Relaxed structures from a DFT study of these cases:
- N on O's site with added F near the interface of amorphous SiO2 on amorphous InGaZnO4 (model 2)
- N on O's site near the interface of amorphous SiO2 on amorphous InGaZnO4 (model 2)

They can include metastable forms and reference structures, such as a clean host or a free molecule. Learned potentials proposed many of the starting structures, and made any amorphous part.

A periodic cell (FGa20In20NO149Si35Zn20, charge +3, net moment 1 μB), relaxed in r2SCAN:
246
Lattice="11 0 0 0 11 0 0 0 26.7144" pbc="T T T"
In 0.061 9.04 0.036
In 8.442 5.79 0.062
Zn 9.06 1.202 0.191
O 7.031 1.485 0.156
O 3.604 9.053 0.151
Zn 10.796 3.532 0.523
O 7.278 3.971 0.53
O 6.771 6.923 0.731
Zn 5.899 0.175 0.859
O 6.801 9.492 0.879
O 9.785 10.593 1.024
Ga 2.608 10.504 1.061
Zn 2.725 7.552 1.184
O 9.777 7.859 1.274
O 3.989 6.194 1.621
Zn 2.397 2.513 1.656
O 4.271 0.089 1.771
O 9.63 2.439 1.802
O 1.507 9.172 1.784
O 1.091 4.058 1.941
O 9.151 5.333 2.077
O 1.641 0.823 2.15
In 8.469 9.206 2.227
Zn 10.743 6.592 2.309
Zn 10.574 0.685 2.461
In 7.928 3.435 2.543
In 5.747 6.624 2.533
O 1.522 6.822 2.919
O 3.467 3.23 3.042
In 2.838 5.195 3.064
O 6.667 2.005 3.376
O 7.496 7.624 3.402
Ga 4.658 10.242 3.4
O 9.017 10.806 3.494
In 0.024 3.531 3.631
O 6.806 5.046 3.588
Ga 1.727 8.58 3.585
O 3.647 8.718 3.645
Ga 8.528 5.975 3.799
O 6.459 10.19 3.763
Zn 4.859 2.331 3.958
Zn 1.961 0.783 4.202
O 0.124 1.552 4.162
O 4.476 6.179 4.344
O 9.186 4.035 4.402
O 10.08 6.782 4.376
O 3.935 0.553 4.49
Ga 7.377 0.695 4.472
O 0.964 9.967 4.581
O 1.533 4.598 4.969
Zn 6.99 8.636 5.069
Zn 10.034 10.869 5.173
Ga 5.799 5.11 5.268
Ga 3.827 7.649 5.379
O 1.911 7.767 5.487
O 4.666 3.579 5.559
O 8.708 1.286 5.692
Ga 2.832 3.582 5.913
In 0.378 6.288 5.902
O 5.134 8.934 5.934
O 2.248 1.831 5.987
O 6.763 6.703 6.017
O 8.45 9.544 6.017
O 6.241 0.95 6.225
In 9.047 3.194 6.432
O 7.098 4.199 6.383
Ga 1.162 9.406 6.413
In 4.446 10.928 6.466
O 4.15 6.573 6.948
O 0.018 10.902 6.865
O 9.653 5.201 6.994
Ga 0.95 1.416 7.19
Zn 6.112 2.721 7.232
Ga 7.833 5.785 7.238
O 2.751 9.865 7.215
Zn 7.864 0.4 7.345
O 10.899 8.317 7.43
Zn 5.695 7.687 7.456
Ga 9.066 8.821 7.572
O 2.852 3.952 7.716
O 10.855 2.85 7.865
O 1.321 6.164 7.881
O 7.987 2.262 8.184
Ga 3.103 5.73 8.152
O 8.242 7.349 8.282
O 4.47 0.612 8.545
Zn 0 4.773 8.495
Zn 3.326 2.42 8.796
O 8.277 10.076 8.754
O 1.725 1.217 8.869
O 5.359 3.11 8.989
O 7.128 5.268 8.973
O 5.364 8.718 8.979
Ga 0.554 7.582 9.1
In 3.537 9.741 9.142
Ga 0.422 2.164 9.706
O 4.09 5.809 9.74
O 10.446 6.243 9.7
Ga 8.623 6.029 9.827
O 2.299 7.969 9.832
Ga 8.443 2.579 9.925
Ga 5.609 4.705 9.881
F 1.155 3.975 10.092
O 9.858 1.398 10.238
Zn 9.542 10.515 10.172
In 5.286 1.395 10.365
In 6.81 8.921 10.39
O 10.761 8.961 10.364
O 9.084 4.203 10.563
O 3.612 2.591 10.8
O 3.13 10.466 11.037
O 7.193 2.013 11.19
Ga 3.584 6.967 11.181
O 7.955 7.137 11.152
O 5.761 10.615 11.351
In 1.451 9.424 11.475
N 1.122 2.136 11.599
O 8.363 9.784 11.632
O 5.926 4.786 11.702
Ga 2.599 3.639 11.824
O 5.232 7.854 11.803
Zn 9.921 4.732 12.204
O 2.872 5.465 12.225
In 9.552 8.124 12.298
O 0.777 1.287 12.409
O 2.693 8.035 12.519
O 10.688 6.406 12.629
In 7.263 0.314 12.674
Zn 6.887 3.405 12.66
In 6.663 6.461 12.745
In 4.205 9.707 12.787
O 0.19 9.222 13.192
Zn 1.386 6.756 13.286
O 8.142 4.721 13.521
O 6.044 2.016 13.641
O 2.562 3.322 13.642
O 2.407 10.546 13.721
O 8.863 0.709 13.84
O 10.309 3.469 13.821
O 8.14 7.572 13.854
O 5.586 10.601 14.127
In 3.52 5.022 14.322
In 0.875 2.232 14.402
O 5.281 6.232 14.377
Si 1.099 9.921 14.376
Si 9.099 4.115 14.738
Si 5.524 1.074 14.862
O 0.133 0.14 14.972
Si 9.463 0.013 15.136
O 2.152 6.412 15.125
O 8.988 9.49 15.334
O 4.049 1.488 15.382
Si 8.114 8.137 15.384
O 3.959 8.253 15.473
O 8.171 3.095 15.556
O 1.35 8.864 15.566
Si 5.261 7.301 15.653
O 6.526 8.271 15.706
O 9.808 5.099 15.813
Si 2.471 7.784 15.992
O 6.541 1.148 16.131
O 1.686 2.641 16.142
O 4.01 3.999 16.213
Si 3.25 2.474 16.375
O 9.16 0.839 16.48
Si 7.919 1.868 16.593
O 8.693 7.24 16.57
O 5.097 6.317 16.921
Si 9.388 5.915 17.17
Si 4.728 4.845 17.476
O 2.544 7.67 17.578
O 3.357 2.007 17.893
O 6.01 4.025 17.906
O 7.943 2.405 18.104
O 8.37 5.046 18.053
O 10.592 6.35 18.143
O 0.852 0.866 18.478
Si 7.454 3.853 18.624
O 3.675 4.929 18.659
Si 2.109 1.85 18.928
Si 2.616 8.038 19.166
O 1.479 3.282 19.312
O 9.905 9.875 19.262
O 3.016 9.576 19.44
Si 10.912 0.13 19.602
Si 10.901 6.665 19.722
O 1.19 7.625 19.776
O 3.719 7.164 19.938
O 2.903 1.162 20.16
O 7.392 3.883 20.219
Si 3.836 5.578 20.153
O 9.982 1.224 20.378
O 0.151 5.248 20.483
O 9.733 7.528 20.452
Si 9.321 9.087 20.607
Si 2.577 10.641 20.596
Si 1.302 4.119 20.687
O 5.301 5.345 20.716
O 0.98 10.537 20.677
O 2.683 4.902 21.049
O 7.728 9.14 20.953
Si 6.499 4.535 21.406
Si 9.423 0.679 21.811
O 1.022 3.008 21.829
O 7.801 0.628 21.919
O 9.837 10.064 21.856
O 3.196 10.415 22.041
Si 7.272 10.094 22.215
O 5.841 3.35 22.274
O 7.361 5.567 22.265
O 5.684 9.945 22.315
O 10.078 1.598 22.964
Si 4.43 10.647 23.031
Si 0.503 2.339 23.191
O 4.858 1.164 23.36
O 9.645 5.016 23.396
O 8.899 7.455 23.39
Si 8.303 5.94 23.515
Si 5.299 2.682 23.61
O 7.856 9.781 23.712
O 1.432 1.267 24.014
O 3.952 3.412 24.2
O 0.509 3.518 24.29
O 0.965 6.057 24.253
Si 8.9 8.737 24.375
O 3.976 9.983 24.43
Si 10.809 4.942 24.483
O 6.46 2.849 24.751
O 3.239 7.391 24.787
O 7.589 5.688 24.917
O 10.32 9.3 24.859
Si 2.081 6.411 25.364
O 5.624 8.289 25.422
Si 4.055 8.677 25.355
Si 1.247 1.278 25.631
Si 3.48 3.567 25.726
O 8.214 8.236 25.793
O 2.755 4.997 25.927
O 10.278 4.969 26.045
O 10.823 1.822 26.194
O 1.579 10.819 26.249
O 2.41 2.38 26.27
Si 6.387 2.942 26.363
Si 6.777 8.255 26.513
O 1.329 7.188 26.575
O 4.781 3.216 26.691

A periodic cell (FGa20In20NO149Si35Zn20, charge +1, net moment 1 μB), relaxed in r2SCAN:
246
Lattice="11 0 0 0 11 0 0 0 26.7144" pbc="T T T"
In 10.991 9.02 0.05
In 8.438 5.803 0.118
O 3.547 9.035 0.145
Zn 9.041 1.153 0.226
O 7.004 1.472 0.152
Zn 10.761 3.506 0.576
O 7.26 3.965 0.551
O 6.737 6.913 0.753
Zn 5.897 0.178 0.922
O 6.778 9.481 0.897
O 9.742 10.531 0.991
Ga 2.56 10.5 1.074
Zn 2.679 7.542 1.209
O 9.714 7.785 1.277
Zn 2.392 2.518 1.693
O 3.964 6.208 1.662
O 4.241 0.056 1.764
O 9.587 2.414 1.806
O 1.453 9.159 1.785
O 1.062 4.055 1.979
O 1.638 0.826 2.142
O 9.115 5.3 2.125
In 8.465 9.215 2.252
Zn 10.585 0.693 2.426
Zn 10.704 6.57 2.357
In 7.905 3.411 2.578
In 5.723 6.623 2.577
O 1.488 6.815 2.929
O 3.515 3.273 3.004
In 2.826 5.206 3.128
O 6.633 1.974 3.377
Ga 4.593 10.231 3.409
O 7.467 7.604 3.454
O 8.938 10.794 3.532
O 6.77 5.031 3.634
Ga 1.665 8.579 3.597
In 0.026 3.562 3.7
O 3.574 8.715 3.665
O 6.384 10.153 3.748
Ga 8.495 5.954 3.846
Zn 4.839 2.345 4.005
Zn 1.952 0.821 4.202
O 0.172 1.616 4.246
Ga 7.38 0.633 4.439
O 9.165 4.034 4.444
O 4.446 6.198 4.394
O 10.047 6.747 4.44
O 3.895 0.569 4.476
O 0.939 9.994 4.571
O 1.516 4.62 5.043
Zn 10.113 0.044 5.098
Zn 6.887 8.633 5.093
Ga 5.763 5.096 5.315
Ga 3.736 7.657 5.419
O 1.816 7.769 5.5
O 4.617 3.601 5.591
O 8.68 1.283 5.68
In 0.302 6.296 6.028
O 5.054 8.934 5.955
O 2.361 1.848 6.121
Ga 2.81 3.65 6.052
O 8.293 9.511 6.095
O 6.218 0.913 6.203
O 6.669 6.639 6.15
In 9.05 3.157 6.45
O 7.074 4.144 6.405
Ga 1.089 9.425 6.406
In 4.381 10.973 6.467
O 10.997 10.934 6.872
O 3.959 6.629 7.007
O 9.625 5.142 7.137
O 2.68 9.899 7.207
Zn 7.864 0.302 7.294
Ga 1.038 1.356 7.26
Zn 6.128 2.629 7.257
Ga 7.762 5.667 7.341
O 10.846 8.31 7.412
Zn 5.564 7.659 7.488
Ga 9.005 8.726 7.555
O 2.791 4.083 7.829
O 10.906 2.798 7.921
O 1.109 6.162 8.04
O 8.013 2.204 8.134
O 8.228 7.244 8.331
Ga 2.977 5.897 8.361
O 4.457 0.585 8.536
Zn 0.007 4.67 8.652
O 8.288 9.981 8.773
Zn 3.304 2.524 8.86
O 1.751 1.223 8.98
O 5.365 3.046 8.986
O 5.396 8.703 9.021
O 7.293 5.041 9.123
In 3.532 9.705 9.114
Ga 0.656 7.792 9.167
O 2.553 7.76 9.566
Ga 0.314 2.065 9.713
O 4.255 5.818 9.75
Ga 8.476 2.671 9.83
Ga 8.734 6.087 9.849
Ga 5.643 4.606 9.942
O 0.434 9.553 10.007
Zn 9.706 10.411 10.028
O 9.736 1.324 10.217
O 9.583 4.259 10.246
F 1.541 4.71 10.222
O 10.332 7.026 10.182
In 6.947 8.878 10.343
In 5.18 1.333 10.421
O 3.643 2.724 10.825
O 3.444 10.621 11.006
O 7.238 2.161 11.118
Ga 3.688 7.057 11.11
O 7.885 7.047 11.183
O 6.024 10.616 11.315
N 0.802 2.705 11.449
O 8.626 9.66 11.556
In 1.542 10.088 11.64
Ga 2.561 3.88 11.681
O 5.889 4.739 11.771
O 5.311 7.863 11.831
Zn 10.495 4.473 12.064
O 0.796 1.556 12.151
In 9.655 7.874 12.241
O 3 5.671 12.252
O 2.704 8.291 12.294
In 7.586 0.397 12.407
Zn 6.846 3.374 12.727
In 4.397 9.654 12.69
O 10.813 6.213 12.785
In 6.692 6.393 12.792
Zn 1.504 6.949 13.118
O 0.203 9.142 13.187
O 6.122 1.81 13.505
O 2.548 3.451 13.502
O 8.063 4.699 13.552
O 2.225 10.709 13.617
O 10.282 3.406 13.789
O 8.874 0.724 13.872
O 8.203 7.526 13.857
In 0.956 2.17 14.164
O 5.473 10.467 14.213
In 3.503 5.085 14.275
O 5.295 6.243 14.415
Si 1.03 9.927 14.374
Si 9.092 4.09 14.681
Si 5.539 0.979 14.778
O 0.089 0.126 14.993
O 2.174 6.517 15.06
Si 9.443 0 15.162
O 4.093 1.558 15.26
O 8.996 9.475 15.345
Si 8.165 8.1 15.373
O 8.171 3.065 15.534
O 4.016 8.28 15.547
O 1.448 8.971 15.59
Si 5.294 7.297 15.688
O 6.588 8.221 15.744
O 9.8 5.042 15.8
O 1.673 2.582 15.961
Si 2.508 7.822 15.985
O 6.521 1.121 16.077
O 3.956 4.028 16.181
Si 3.228 2.476 16.254
O 9.112 0.799 16.514
Si 7.886 1.849 16.559
O 8.774 7.23 16.571
O 5.099 6.311 16.958
Si 9.389 5.859 17.144
Si 4.687 4.831 17.453
O 2.514 7.645 17.576
O 3.298 2 17.779
O 5.953 3.992 17.901
O 8.317 5.033 18.019
O 7.887 2.385 18.078
O 10.586 6.247 18.155
O 0.824 0.841 18.437
Si 7.409 3.835 18.593
O 3.641 4.904 18.65
Si 2.091 1.828 18.85
Si 2.592 7.998 19.159
O 9.913 9.836 19.248
O 1.457 3.247 19.288
O 2.999 9.534 19.439
Si 10.901 0.11 19.574
Si 10.885 6.608 19.719
O 1.168 7.579 19.774
O 3.693 7.127 19.943
O 2.923 1.139 20.059
Si 3.814 5.539 20.144
O 7.363 3.867 20.197
O 9.959 1.195 20.349
O 9.718 7.488 20.436
O 0.139 5.202 20.503
Si 9.319 9.052 20.592
Si 2.581 10.642 20.559
Si 1.29 4.066 20.677
O 5.274 5.306 20.722
O 0.984 10.556 20.657
O 7.725 9.111 20.942
O 2.668 4.85 21.041
Si 6.471 4.484 21.403
Si 9.416 0.647 21.788
O 1.023 2.945 21.811
O 9.84 10.035 21.83
O 7.794 0.595 21.894
O 3.211 10.461 22.005
Si 7.269 10.063 22.209
O 5.813 3.285 22.256
O 7.317 5.493 22.302
O 5.679 9.917 22.309
O 10.065 1.568 22.94
Si 4.427 10.623 23.031
Si 0.49 2.307 23.187
O 4.879 1.123 23.407
O 9.613 4.995 23.417
O 8.815 7.42 23.374
Si 8.26 5.898 23.547
Si 5.295 2.655 23.627
O 7.866 9.767 23.698
O 1.41 1.245 24.021
O 3.939 3.382 24.198
O 0.484 3.499 24.264
O 0.935 6.028 24.268
Si 8.879 8.692 24.376
O 3.934 9.926 24.393
Si 10.779 4.914 24.504
O 6.457 2.859 24.755
O 3.213 7.358 24.79
O 10.323 9.188 24.829
O 7.577 5.662 24.963
Si 2.052 6.388 25.38
O 5.591 8.281 25.443
Si 4.017 8.651 25.365
Si 1.225 1.267 25.645
Si 3.465 3.544 25.729
O 8.171 8.226 25.791
O 2.742 4.975 25.923
O 10.253 4.93 26.063
O 10.802 1.818 26.197
O 1.555 10.806 26.243
O 2.393 2.367 26.265
Si 6.38 2.938 26.376
Si 6.746 8.247 26.538
O 1.3 7.16 26.587
O 4.77 3.205 26.682

A periodic cell (FGa20In20NO149Si35Zn20, charge +2), relaxed in r2SCAN:
246
Lattice="11 0 0 0 11 0 0 0 26.7144" pbc="T T T"
In 0.02 9.034 0.017
O 7.039 1.498 0.144
In 8.477 5.84 0.103
O 3.582 9.042 0.144
Zn 9.07 1.167 0.209
Zn 10.795 3.525 0.537
O 7.289 3.989 0.529
O 6.762 6.932 0.729
Zn 5.912 0.195 0.871
O 6.786 9.497 0.881
O 9.763 10.539 0.975
Ga 2.587 10.505 1.058
Zn 2.707 7.549 1.187
O 9.739 7.787 1.231
O 3.983 6.205 1.631
O 4.266 0.08 1.741
Zn 2.419 2.507 1.673
O 9.638 2.437 1.818
O 1.481 9.163 1.773
O 1.095 4.055 1.952
O 1.651 0.822 2.138
O 9.149 5.311 2.103
In 8.49 9.218 2.209
Zn 10.736 6.588 2.32
Zn 10.605 0.676 2.418
In 7.923 3.433 2.541
In 5.744 6.635 2.54
O 1.51 6.816 2.932
O 3.509 3.25 3.027
In 2.836 5.193 3.073
O 6.669 1.984 3.349
O 7.498 7.624 3.406
Ga 4.628 10.241 3.375
O 8.961 10.79 3.517
In 10.999 3.51 3.621
O 6.792 5.045 3.598
Ga 1.709 8.584 3.577
O 3.622 8.716 3.638
Ga 8.519 5.971 3.812
O 6.411 10.171 3.756
Zn 4.878 2.331 3.969
Zn 1.96 0.795 4.177
O 0.17 1.593 4.267
O 3.918 0.565 4.449
Ga 7.415 0.649 4.405
O 9.175 4.045 4.418
O 4.466 6.19 4.355
O 10.067 6.79 4.391
O 0.97 9.973 4.574
O 1.538 4.58 4.986
Zn 10.094 0.008 5.102
Zn 6.955 8.652 5.059
Ga 5.786 5.113 5.275
Ga 3.799 7.658 5.382
O 1.883 7.765 5.494
O 4.661 3.586 5.567
O 8.667 1.298 5.686
Ga 2.833 3.565 5.932
In 0.376 6.266 5.893
O 5.089 8.948 5.941
O 6.744 6.704 6.033
O 2.352 1.784 6.078
O 8.311 9.57 6.116
O 6.189 0.965 6.231
In 9.031 3.18 6.435
O 7.082 4.198 6.405
Ga 1.124 9.407 6.406
In 4.383 10.968 6.437
O 10.985 10.893 6.86
O 9.637 5.191 7.013
O 4.124 6.584 6.96
Ga 0.943 1.394 7.169
Zn 6.105 2.702 7.245
Ga 7.815 5.78 7.245
O 2.721 9.859 7.211
Zn 7.816 0.345 7.292
Zn 5.672 7.709 7.442
O 10.868 8.319 7.445
Ga 9.037 8.823 7.593
O 2.848 3.951 7.737
O 10.856 2.83 7.859
O 1.304 6.162 7.887
O 7.973 2.225 8.194
Ga 3.089 5.728 8.158
O 8.239 7.335 8.307
Zn 10.985 4.762 8.491
O 4.459 0.604 8.556
Zn 3.303 2.381 8.772
O 8.245 10.06 8.816
O 1.709 1.168 8.858
O 5.338 3.106 9.018
O 7.114 5.261 8.988
O 5.341 8.682 9.005
Ga 0.536 7.572 9.095
In 3.529 9.736 9.122
Ga 0.438 2.142 9.702
O 10.441 6.235 9.726
O 4.072 5.801 9.755
Ga 8.615 6.029 9.825
O 2.283 7.965 9.839
Ga 8.443 2.567 9.921
Ga 5.599 4.709 9.889
F 1.106 3.984 10.074
Zn 9.545 10.529 10.186
O 9.869 1.407 10.276
In 5.275 1.39 10.362
In 6.841 8.947 10.352
O 10.748 8.957 10.378
O 9.056 4.2 10.574
O 3.543 2.536 10.804
O 3.135 10.453 11.031
O 7.188 2.011 11.197
Ga 3.58 6.979 11.176
O 7.954 7.144 11.154
O 5.768 10.615 11.351
In 1.452 9.419 11.46
N 1.179 2.172 11.575
O 5.907 4.787 11.72
O 8.371 9.789 11.659
Ga 2.595 3.648 11.843
O 5.223 7.856 11.816
Zn 9.931 4.739 12.184
O 2.862 5.473 12.234
In 9.559 8.124 12.291
O 0.845 1.324 12.392
O 2.69 8.041 12.526
In 7.27 0.32 12.672
Zn 6.906 3.41 12.65
O 10.686 6.405 12.655
In 6.662 6.476 12.733
In 4.218 9.709 12.77
O 0.202 9.226 13.193
Zn 1.392 6.758 13.286
O 8.162 4.713 13.523
O 6.056 2.031 13.653
O 2.632 3.318 13.665
O 2.42 10.564 13.721
O 10.344 3.469 13.817
O 8.862 0.714 13.855
O 8.145 7.57 13.857
O 5.592 10.61 14.127
In 3.55 5.04 14.315
In 0.921 2.232 14.389
O 5.306 6.243 14.39
Si 1.113 9.927 14.368
Si 9.129 4.109 14.729
Si 5.537 1.08 14.864
O 0.146 0.145 14.967
Si 9.478 0.013 15.138
O 2.173 6.42 15.13
O 9.013 9.485 15.337
O 4.066 1.487 15.399
Si 8.13 8.137 15.383
O 3.979 8.262 15.485
O 8.207 3.091 15.561
O 1.372 8.876 15.564
Si 5.282 7.313 15.663
O 6.546 8.284 15.722
O 9.831 5.096 15.811
Si 2.488 7.792 15.991
O 6.558 1.151 16.133
O 1.7 2.646 16.146
O 4.03 4.01 16.215
Si 3.266 2.487 16.375
O 9.173 0.827 16.491
Si 7.939 1.866 16.593
O 8.704 7.233 16.569
O 5.117 6.329 16.932
Si 9.407 5.91 17.165
Si 4.744 4.854 17.478
O 2.555 7.676 17.58
O 3.372 2.027 17.896
O 6.026 4.037 17.913
O 7.953 2.405 18.104
O 8.395 5.04 18.056
O 10.611 6.351 18.136
O 0.865 0.872 18.467
Si 7.47 3.854 18.627
O 3.684 4.934 18.657
Si 2.118 1.859 18.922
Si 2.628 8.041 19.167
O 9.916 9.88 19.242
O 1.483 3.288 19.311
O 3.032 9.578 19.44
Si 10.923 0.134 19.588
Si 10.911 6.67 19.716
O 1.202 7.627 19.776
O 3.731 7.165 19.939
O 2.911 1.169 20.154
O 7.404 3.884 20.223
Si 3.844 5.578 20.154
O 9.993 1.231 20.359
O 9.739 7.535 20.433
O 0.156 5.253 20.479
Si 9.326 9.095 20.589
Si 2.587 10.648 20.592
Si 1.305 4.122 20.689
O 5.308 5.335 20.714
O 0.991 10.539 20.661
O 7.732 9.15 20.931
O 2.687 4.906 21.046
Si 6.495 4.513 21.414
Si 9.427 0.687 21.792
O 1.026 3.01 21.826
O 9.845 10.073 21.83
O 7.804 0.635 21.885
O 3.206 10.427 22.035
Si 7.278 10.102 22.199
O 5.824 3.317 22.253
O 7.337 5.53 22.303
O 5.69 9.95 22.301
O 10.077 1.604 22.946
Si 4.437 10.641 23.035
Si 0.502 2.341 23.191
O 4.871 1.152 23.381
O 9.641 5.028 23.403
O 8.841 7.457 23.361
Si 8.29 5.935 23.539
Si 5.303 2.677 23.616
O 7.876 9.803 23.688
O 1.429 1.271 24.009
O 3.954 3.409 24.193
O 0.966 6.049 24.247
O 0.499 3.519 24.283
Si 8.898 8.733 24.358
O 3.97 9.966 24.417
Si 10.804 4.944 24.493
O 6.471 2.87 24.742
O 3.235 7.383 24.774
O 10.342 9.235 24.808
O 7.61 5.695 24.956
Si 2.078 6.407 25.362
O 5.614 8.287 25.419
Si 4.044 8.668 25.357
Si 1.251 1.28 25.632
Si 3.486 3.566 25.724
O 8.195 8.266 25.776
O 2.76 4.995 25.918
O 10.285 4.965 26.054
O 10.826 1.825 26.193
O 1.581 10.817 26.23
O 2.418 2.38 26.261
Si 6.404 2.96 26.36
Si 6.766 8.266 26.514
O 1.323 7.18 26.569
O 4.793 3.225 26.678

A periodic cell (FGa20In20NO149Si35Zn20, charge +1, net moment 1 μB), relaxed in r2SCAN:
246
Lattice="11 0 0 0 11 0 0 0 26.7144" pbc="T T T"
In 0.013 9.03 0.041
O 7.027 1.488 0.139
In 8.458 5.833 0.114
O 3.566 9.045 0.145
Zn 9.061 1.16 0.222
O 7.276 3.981 0.533
Zn 10.774 3.52 0.551
O 6.744 6.933 0.734
Zn 5.922 0.205 0.931
O 6.793 9.502 0.895
O 9.758 10.536 0.989
Ga 2.581 10.503 1.075
Zn 2.7 7.549 1.205
O 9.731 7.786 1.25
O 3.982 6.206 1.635
Zn 2.4 2.503 1.685
O 4.263 0.064 1.764
O 9.613 2.426 1.802
O 1.474 9.159 1.787
O 1.08 4.048 1.957
O 1.651 0.815 2.146
O 9.137 5.305 2.103
In 8.484 9.214 2.24
Zn 10.726 6.579 2.337
Zn 10.591 0.679 2.434
In 7.915 3.419 2.556
In 5.739 6.63 2.558
O 1.509 6.811 2.925
O 3.528 3.257 2.992
In 2.84 5.192 3.086
O 6.662 1.953 3.338
O 7.495 7.61 3.424
Ga 4.618 10.229 3.404
O 8.95 10.787 3.535
In 0.009 3.523 3.65
O 6.785 5.034 3.604
Ga 1.698 8.575 3.598
O 3.609 8.707 3.648
Ga 8.513 5.954 3.826
O 6.405 10.153 3.763
Zn 4.871 2.322 3.958
Zn 1.945 0.785 4.206
O 0.158 1.589 4.237
Ga 7.399 0.638 4.44
O 9.165 4.031 4.414
O 4.467 6.187 4.36
O 10.073 6.761 4.393
O 3.908 0.562 4.469
O 0.947 9.969 4.587
O 1.546 4.57 4.981
Zn 10.097 0.012 5.122
Zn 6.946 8.637 5.088
Ga 5.783 5.106 5.294
Ga 3.785 7.641 5.407
O 4.659 3.571 5.542
O 1.869 7.763 5.489
O 8.683 1.299 5.692
Ga 2.839 3.554 5.941
In 0.366 6.258 5.927
O 5.079 8.933 5.953
O 2.32 1.782 6.092
O 6.746 6.685 6.061
O 8.335 9.547 6.109
O 6.215 0.932 6.209
O 7.085 4.184 6.398
Ga 1.107 9.407 6.425
In 9.034 3.176 6.454
In 4.391 10.964 6.458
O 10.995 10.916 6.884
O 9.668 5.156 7.021
O 4.105 6.551 6.959
Zn 6.119 2.675 7.244
O 2.706 9.873 7.211
Zn 7.844 0.324 7.316
Ga 0.99 1.374 7.267
Ga 7.832 5.749 7.274
Zn 5.648 7.669 7.465
O 10.866 8.314 7.458
Ga 9.017 8.774 7.6
O 2.869 3.943 7.726
O 1.326 6.176 7.864
O 10.904 2.847 7.968
O 7.987 2.207 8.167
Ga 3.093 5.707 8.218
O 8.255 7.281 8.327
O 4.443 0.613 8.544
Zn 0.095 4.735 8.563
O 8.21 9.998 8.809
Zn 3.274 2.435 8.866
O 1.69 1.169 8.981
O 5.363 3.092 8.982
O 7.196 5.159 9.009
O 5.354 8.688 9.001
Ga 0.573 7.562 9.113
In 3.541 9.734 9.119
O 4.199 5.875 9.717
O 10.482 6.206 9.719
Ga 0.319 2.09 9.754
O 2.325 7.976 9.823
Ga 8.431 2.524 9.911
Ga 5.628 4.671 9.893
Ga 8.67 5.936 9.871
F 1.706 4.543 10.043
O 9.77 1.253 10.183
Zn 9.515 10.398 10.194
In 5.239 1.397 10.388
In 6.825 8.877 10.4
O 10.794 8.912 10.399
O 9.18 4.115 10.551
O 3.628 2.638 10.823
O 3.176 10.496 11.011
O 7.178 2.011 11.186
Ga 3.659 7.02 11.162
O 8 7.077 11.166
O 5.785 10.614 11.345
N 0.764 2.767 11.484
In 1.471 9.51 11.473
Ga 2.532 3.788 11.676
O 5.94 4.774 11.709
O 8.37 9.702 11.693
O 5.304 7.859 11.824
Zn 10.303 4.509 12.095
O 0.667 1.646 12.21
O 2.966 5.578 12.233
In 9.605 8.022 12.302
O 2.747 8.125 12.496
In 7.294 0.304 12.644
O 10.767 6.309 12.611
Zn 6.917 3.397 12.656
In 6.728 6.417 12.767
In 4.231 9.745 12.765
Zn 1.464 6.781 13.211
O 0.209 9.185 13.192
O 2.62 3.379 13.522
O 6.072 2.003 13.636
O 8.067 4.733 13.565
O 2.362 10.622 13.655
O 8.837 0.747 13.857
O 10.307 3.508 13.861
O 8.21 7.535 13.898
O 5.596 10.592 14.139
In 0.951 2.226 14.201
In 3.567 5.034 14.25
O 5.314 6.246 14.386
Si 1.097 9.944 14.351
Si 9.084 4.157 14.722
O 0.125 0.149 14.936
Si 5.55 1.073 14.853
Si 9.47 0.041 15.127
O 2.199 6.443 15.091
O 8.993 9.519 15.333
O 4.072 1.489 15.365
Si 8.148 8.152 15.399
O 3.999 8.275 15.504
O 8.19 3.123 15.58
O 1.409 8.917 15.557
Si 5.289 7.304 15.655
O 6.557 8.268 15.718
O 9.761 5.159 15.813
O 1.672 2.609 16.005
Si 2.498 7.8 15.965
O 6.554 1.159 16.136
O 3.992 4.01 16.184
Si 3.223 2.483 16.301
O 9.171 0.847 16.49
Si 7.937 1.885 16.585
O 8.723 7.316 16.641
O 5.114 6.314 16.926
Si 9.366 5.94 17.18
Si 4.716 4.837 17.447
O 2.53 7.664 17.561
O 3.3 2.041 17.834
O 5.984 4.004 17.904
O 7.95 2.418 18.105
O 8.323 5.082 18.058
O 10.584 6.313 18.168
O 0.824 0.875 18.453
Si 7.436 3.86 18.612
O 3.668 4.924 18.642
Si 2.081 1.863 18.886
Si 2.609 8.03 19.142
O 1.448 3.285 19.306
O 9.899 9.874 19.254
O 3.012 9.569 19.42
Si 10.9 0.135 19.583
Si 10.899 6.657 19.732
O 1.189 7.619 19.771
O 3.713 7.158 19.921
O 2.901 1.167 20.1
Si 3.833 5.571 20.132
O 7.374 3.883 20.213
O 9.973 1.227 20.365
O 0.15 5.25 20.514
O 9.736 7.531 20.457
Si 9.321 9.089 20.603
Si 2.579 10.653 20.56
Si 1.297 4.112 20.69
O 5.291 5.342 20.717
O 0.982 10.549 20.65
O 2.684 4.891 21.033
O 7.728 9.143 20.951
Si 6.477 4.511 21.408
Si 9.42 0.682 21.801
O 1.032 2.994 21.828
O 9.843 10.071 21.842
O 7.797 0.628 21.904
O 3.213 10.448 22.001
Si 7.274 10.094 22.219
O 5.806 3.316 22.253
O 7.329 5.518 22.305
O 5.686 9.939 22.319
O 10.073 1.603 22.95
Si 4.424 10.638 23.029
Si 0.5 2.336 23.195
O 4.864 1.146 23.387
O 9.634 5.026 23.409
O 8.825 7.45 23.37
Si 8.277 5.925 23.543
Si 5.292 2.674 23.618
O 7.877 9.799 23.705
O 1.422 1.264 24.016
O 3.942 3.402 24.197
O 0.496 3.52 24.28
O 0.96 6.047 24.259
Si 8.892 8.72 24.373
O 3.933 9.949 24.396
Si 10.797 4.941 24.501
O 6.462 2.868 24.741
O 3.239 7.37 24.788
O 10.339 9.212 24.823
O 7.598 5.684 24.96
Si 2.074 6.402 25.375
O 5.61 8.315 25.428
Si 4.033 8.67 25.361
Si 1.241 1.274 25.64
Si 3.476 3.557 25.73
O 8.186 8.252 25.787
O 2.753 4.987 25.924
O 10.271 4.96 26.057
O 10.816 1.822 26.189
O 1.573 10.813 26.241
O 2.408 2.373 26.263
Si 6.396 2.951 26.362
Si 6.758 8.273 26.53
O 1.32 7.177 26.578
O 4.786 3.215 26.676
